Relaxed structures: CaIn2Bi2

In CaIn2Bi2, every In atom was replaced by Al, Ga, Sn or Tl. Each began in the structure of CaIn2Bi2, and the atoms and the lattice relaxed within its symmetry.

CaIn2Bi2 (P63/mmc), relaxed in LDA (VASP):
{"group": "P6_3/mmc", "cell": {"a": 4.545, "c": 18.183}, "sites": [["Bi", "4f", "1/3", "2/3", 0.6026], ["Ca", "2a", 0, 0, 0], ["In", "4f", "1/3", "2/3", 0.1739]]}

CaIn2Bi2 (P63/mmc), relaxed in HSE06 (our DFT code):
{"group": "P6_3/mmc", "cell": {"a": 4.601, "c": 18.768}, "sites": [["Bi", "4f", "1/3", "2/3", 0.6054], ["Ca", "2a", 0, 0, 0], ["In", "4f", "1/3", "2/3", 0.1748]]}

CaAl2Bi2 (P63/mmc), relaxed in r2SCAN (our DFT code):
{"group": "P6_3/mmc", "cell": {"a": 4.407, "c": 18.082}, "sites": [["Al", "4f", "1/3", "2/3", 0.1789], ["Bi", "4f", "1/3", "2/3", 0.6147], ["Ca", "2a", 0, 0, 0]]}

CaAl2Bi2 (P63/mmc), relaxed in PBEsol (our DFT code):
{"group": "P6_3/mmc", "cell": {"a": 4.387, "c": 17.915}, "sites": [["Al", "4f", "1/3", "2/3", 0.1784], ["Bi", "4f", "1/3", "2/3", 0.6135], ["Ca", "2a", 0, 0, 0]]}

CaAl2Bi2 (P63/mmc), relaxed in LDA (VASP):
{"group": "P6_3/mmc", "cell": {"a": 4.365, "c": 17.731}, "sites": [["Al", "4f", "1/3", "2/3", 0.1781], ["Bi", "4f", "1/3", "2/3", 0.6121], ["Ca", "2a", 0, 0, 0]]}

CaAl2Bi2 (P63/mmc), relaxed in HSE06 (our DFT code):
{"group": "P6_3/mmc", "cell": {"a": 4.397, "c": 18.124}, "sites": [["Al", "4f", "1/3", "2/3", 0.1791], ["Bi", "4f", "1/3", "2/3", 0.6155], ["Ca", "2a", 0, 0, 0]]}

CaGa2Bi2 (P63/mmc), relaxed in PBEsol (our DFT code):
{"group": "P6_3/mmc", "cell": {"a": 4.393, "c": 17.631}, "sites": [["Bi", "4f", "1/3", "2/3", 0.6159], ["Ca", "2a", 0, 0, 0], ["Ga", "4f", "1/3", "2/3", 0.1801]]}

CaGa2Bi2 (P63/mmc), relaxed in LDA (VASP):
{"group": "P6_3/mmc", "cell": {"a": 4.357, "c": 17.386}, "sites": [["Bi", "4f", "1/3", "2/3", 0.6152], ["Ca", "2a", 0, 0, 0], ["Ga", "4f", "1/3", "2/3", 0.18]]}

CaGa2Bi2 (P63/mmc), relaxed in HSE06 (our DFT code):
{"group": "P6_3/mmc", "cell": {"a": 4.413, "c": 17.908}, "sites": [["Bi", "4f", "1/3", "2/3", 0.6173], ["Ca", "2a", 0, 0, 0], ["Ga", "4f", "1/3", "2/3", 0.1806]]}

CaSn2Bi2 (P63/mmc), unstable to distortion according to a learned potential, relaxed in PBEsol (our DFT code):
{"group": "P6_3/mmc", "cell": {"a": 4.497, "c": 20.71}, "sites": [["Bi", "4f", "1/3", "2/3", 0.5939], ["Ca", "2a", 0, 0, 0], ["Sn", "4f", "1/3", "2/3", 0.1684]]}

CaSn2Bi2 (P63/mmc), unstable to distortion according to a learned potential, relaxed in LDA (VASP):
{"group": "P6_3/mmc", "cell": {"a": 4.465, "c": 20.419}, "sites": [["Bi", "4f", "1/3", "2/3", 0.5932], ["Ca", "2a", 0, 0, 0], ["Sn", "4f", "1/3", "2/3", 0.169]]}

CaSn2Bi2 (P63/mmc), unstable to distortion according to a learned potential, relaxed in HSE06 (our DFT code):
{"group": "P6_3/mmc", "cell": {"a": 4.5, "c": 21.616}, "sites": [["Bi", "4f", "1/3", "2/3", 0.593], ["Ca", "2a", 0, 0, 0], ["Sn", "4f", "1/3", "2/3", 0.1648]]}

CaTl2Bi2 (P63/mmc), relaxed in LDA (VASP):
{"group": "P6_3/mmc", "cell": {"a": 4.663, "c": 18.151}, "sites": [["Bi", "4f", "1/3", "2/3", 0.5963], ["Ca", "2a", 0, 0, 0], ["Tl", "4f", "1/3", "2/3", 0.1704]]}

CaTl2Bi2 (P63/mmc), relaxed in HSE06 (our DFT code):
{"group": "P6_3/mmc", "cell": {"a": 4.731, "c": 18.777}, "sites": [["Bi", "4f", "1/3", "2/3", 0.5999], ["Ca", "2a", 0, 0, 0], ["Tl", "4f", "1/3", "2/3", 0.1714]]}

CaAl2Bi2 (P63/mmc), held on the lattice of CaIn2Bi2, relaxed in r2SCAN (our DFT code):
{"group": "P6_3/mmc", "cell": {"a": 4.614, "c": 18.684}, "sites": [["Al", "4f", "1/3", "2/3", 0.179], ["Bi", "4f", "1/3", "2/3", 0.6169], ["Ca", "2a", 0, 0, 0]]}

CaAl2Bi2 (P63/mmc), held on the lattice of CaIn2Bi2, relaxed in PBEsol (our DFT code):
{"group": "P6_3/mmc", "cell": {"a": 4.593, "c": 18.434}, "sites": [["Al", "4f", "1/3", "2/3", 0.1781], ["Bi", "4f", "1/3", "2/3", 0.6157], ["Ca", "2a", 0, 0, 0]]}

CaAl2Bi2 (P63/mmc), held on the lattice of CaIn2Bi2, relaxed in LDA (VASP):
{"group": "P6_3/mmc", "cell": {"a": 4.553, "c": 18.181}, "sites": [["Al", "4f", "1/3", "2/3", 0.1777], ["Bi", "4f", "1/3", "2/3", 0.6139], ["Ca", "2a", 0, 0, 0]]}

CaAl2Bi2 (P63/mmc), held on the lattice of CaIn2Bi2, relaxed in HSE06 (our DFT code):
{"group": "P6_3/mmc", "cell": {"a": 4.609, "c": 18.732}, "sites": [["Al", "4f", "1/3", "2/3", 0.1791], ["Bi", "4f", "1/3", "2/3", 0.6179], ["Ca", "2a", 0, 0, 0]]}
